Relaxed structures: P4/mmm K2PtCl4(001) on Fm-3m KCl(100)

2 cells of K2PtCl4(001) on 5 of KCl(100), with [1-10] along [01-3]; the film is strained by +0.1% and +0.1% in the plane and +0.2% along its normal. The learned potential PET-MAD placed the film on the substrate, for up to three pairs of terminations. DFT then relaxed up to 6 Å on each side of the interface, with the rest of the substrate held and the rest of the film rigid, and the same atoms of each slab alone.

The interface (70 Cl, 50 K and 10 Pt atoms), relaxed in r2SCAN+rVV10:
130
Lattice="4.4126 8.8252 0 -8.8252 4.4126 0 0 0 51.2" pbc="T T F"
Cl -0.002 0.002 6.88
K -2.207 2.208 6.906
Cl -4.415 4.414 6.88
Cl -0.002 4.414 6.88
K -6.62 6.621 6.906
K -2.207 6.621 6.906
K 2.205 6.621 6.906
Cl -4.415 8.827 6.88
Cl -0.002 8.827 6.88
K -2.207 11.033 6.906
Cl -2.204 2.209 9.998
K -8.818 4.418 9.998
K -4.405 4.418 9.998
K 0.007 4.418 9.998
Cl -6.617 6.622 9.998
Cl -2.204 6.622 9.998
Cl 2.209 6.622 9.998
K -4.405 8.83 9.998
K 0.007 8.83 9.998
Cl -2.204 11.035 9.998
Cl 0 0 13.122
K -2.206 2.206 13.122
Cl -4.413 4.413 13.122
Cl 0 4.413 13.122
K -6.619 6.619 13.122
K -2.206 6.619 13.122
K 2.206 6.619 13.122
Cl -4.413 8.825 13.122
Cl 0 8.825 13.122
K -2.206 11.031 13.122
K 0 0 16.242
Cl -2.206 2.206 16.242
K -4.413 4.413 16.242
K 0 4.413 16.242
Cl -6.619 6.619 16.242
Cl -2.206 6.619 16.242
Cl 2.206 6.619 16.242
K -4.413 8.825 16.242
K 0 8.825 16.242
Cl -2.206 11.031 16.242
Cl -8.821 4.412 19.343
Cl -4.396 4.423 19.337
K -2.202 6.618 19.276
Cl -0.008 8.814 19.338
K -2.187 2.16 19.37
Cl -0.008 4.425 19.377
K -6.663 6.61 19.39
K 2.259 6.626 19.388
Cl -4.397 8.81 19.378
K -2.218 11.076 19.37
K -4.457 4.634 22.338
K 0.056 8.603 22.34
K -0.234 4.336 22.419
Cl -2.201 6.618 22.35
K -4.165 8.902 22.42
Cl -2.347 2.139 22.517
Cl -2.05 11.097 22.517
Cl 2.257 6.495 22.556
Cl -6.658 6.745 22.561
K -8.819 4.419 23.862
K -4.403 2.211 24.745
K -6.61 8.832 24.76
Cl -2.099 1.194 26.407
Cl 0.952 2.221 26.4
Pt -1.101 3.284 26.401
Cl -3.154 4.349 26.393
Cl -0.093 5.361 26.38
Cl -4.297 7.894 26.376
Cl -1.238 8.903 26.398
Pt -3.289 9.97 26.401
Cl -5.342 11.032 26.394
Cl -2.29 12.059 26.408
K -2.197 6.626 28.336
K -4.4 2.212 28.44
K -8.813 4.42 28.414
K -6.607 8.832 28.433
Cl -2.089 1.224 30.437
Cl 1.001 2.319 30.44
Pt -1.092 3.317 30.437
Cl -3.185 4.314 30.435
Cl -0.094 5.409 30.435
Cl -4.295 7.843 30.437
Cl -1.205 8.938 30.44
Pt -3.298 9.936 30.437
Cl -5.391 10.933 30.435
Cl -2.3 12.028 30.435
K -4.401 2.216 32.466
K -8.815 4.418 32.467
K -2.197 6.625 32.467
K -6.607 8.835 32.466
Cl -2.089 1.224 34.494
Cl 1.001 2.319 34.498
Pt -1.092 3.317 34.494
Cl -3.185 4.314 34.493
Cl -0.094 5.409 34.492
Cl -4.295 7.843 34.494
Cl -1.205 8.938 34.498
Pt -3.298 9.936 34.494
Cl -5.391 10.933 34.493
Cl -2.3 12.028 34.492
K -4.401 2.216 36.523
K -8.815 4.418 36.524
K -2.197 6.625 36.524
K -6.607 8.835 36.523
Cl -0.094 5.409 38.55
Cl -2.3 12.028 38.55
Cl -2.089 1.224 38.552
Cl 1.001 2.319 38.555
Pt -1.092 3.317 38.552
Cl -3.185 4.314 38.55
Cl -4.295 7.843 38.552
Cl -1.205 8.938 38.555
Pt -3.298 9.936 38.552
Cl -5.391 10.933 38.55
K -8.81 4.421 40.534
K -2.191 6.628 40.534
K -4.398 2.212 40.638
K -6.604 8.831 40.638
Cl -2.12 1.242 42.605
Cl 0.984 2.288 42.621
Pt -1.09 3.315 42.58
Cl -3.162 4.346 42.604
Cl -0.053 5.385 42.607
Cl -4.327 7.861 42.605
Cl -1.222 8.907 42.621
Pt -3.296 9.934 42.58
Cl -5.368 10.965 42.604
Cl -2.259 12.004 42.607
K -8.809 4.417 44.337
K -2.19 6.624 44.337

The strained slab of P4/mmm K2PtCl4(001) alone (40 Cl, 20 K and 10 Pt atoms), relaxed in r2SCAN+rVV10:
70
Lattice="4.4126 8.8252 0 -8.8252 4.4126 0 0 0 33.6" pbc="T T F"
K -4.402 2.211 6.996
K -6.608 8.83 6.996
Cl -2.12 1.244 8.689
Cl 0.974 2.276 8.692
Pt -1.091 3.315 8.703
Cl -3.157 4.354 8.688
Cl -0.063 5.385 8.69
Cl -4.326 7.863 8.689
Cl -1.232 8.895 8.692
Pt -3.298 9.934 8.703
Cl -5.363 10.973 8.688
Cl -2.269 12.004 8.69
K -8.813 4.418 10.66
K -2.194 6.624 10.66
K -4.399 2.211 10.763
K -6.606 8.829 10.763
Cl -2.086 1.221 12.743
Cl 1.004 2.317 12.746
Pt -1.089 3.314 12.743
Cl -3.182 4.311 12.741
Cl -0.091 5.406 12.741
Cl -4.292 7.84 12.743
Cl -1.203 8.935 12.746
Pt -3.295 9.933 12.743
Cl -5.388 10.93 12.741
Cl -2.297 12.025 12.741
K -4.398 2.214 14.772
K -8.812 4.415 14.773
K -2.194 6.622 14.773
K -6.604 8.832 14.772
Cl -2.086 1.221 16.8
Cl 1.004 2.317 16.804
Pt -1.089 3.314 16.8
Cl -3.182 4.311 16.799
Cl -0.091 5.406 16.798
Cl -4.292 7.84 16.8
Cl -1.203 8.935 16.804
Pt -3.295 9.933 16.8
Cl -5.388 10.93 16.799
Cl -2.297 12.025 16.798
K -4.398 2.214 18.829
K -8.812 4.415 18.83
K -2.194 6.622 18.83
K -6.604 8.832 18.829
Cl -2.086 1.221 20.858
Cl 1.004 2.317 20.861
Pt -1.089 3.314 20.858
Cl -3.182 4.311 20.856
Cl -0.091 5.406 20.856
Cl -4.292 7.84 20.858
Cl -1.203 8.935 20.861
Pt -3.295 9.933 20.858
Cl -5.388 10.93 20.856
Cl -2.297 12.025 20.856
K -8.807 4.418 22.84
K -2.188 6.625 22.84
K -4.395 2.209 22.944
K -6.601 8.828 22.944
Cl -2.118 1.24 24.912
Cl 0.987 2.285 24.927
Pt -1.087 3.312 24.886
Cl -3.159 4.343 24.91
Cl -0.05 5.382 24.913
Cl -4.324 7.858 24.912
Cl -1.219 8.904 24.927
Pt -3.293 9.931 24.886
Cl -5.365 10.962 24.91
Cl -2.256 12.001 24.913
K -8.806 4.415 26.643
K -2.187 6.621 26.643
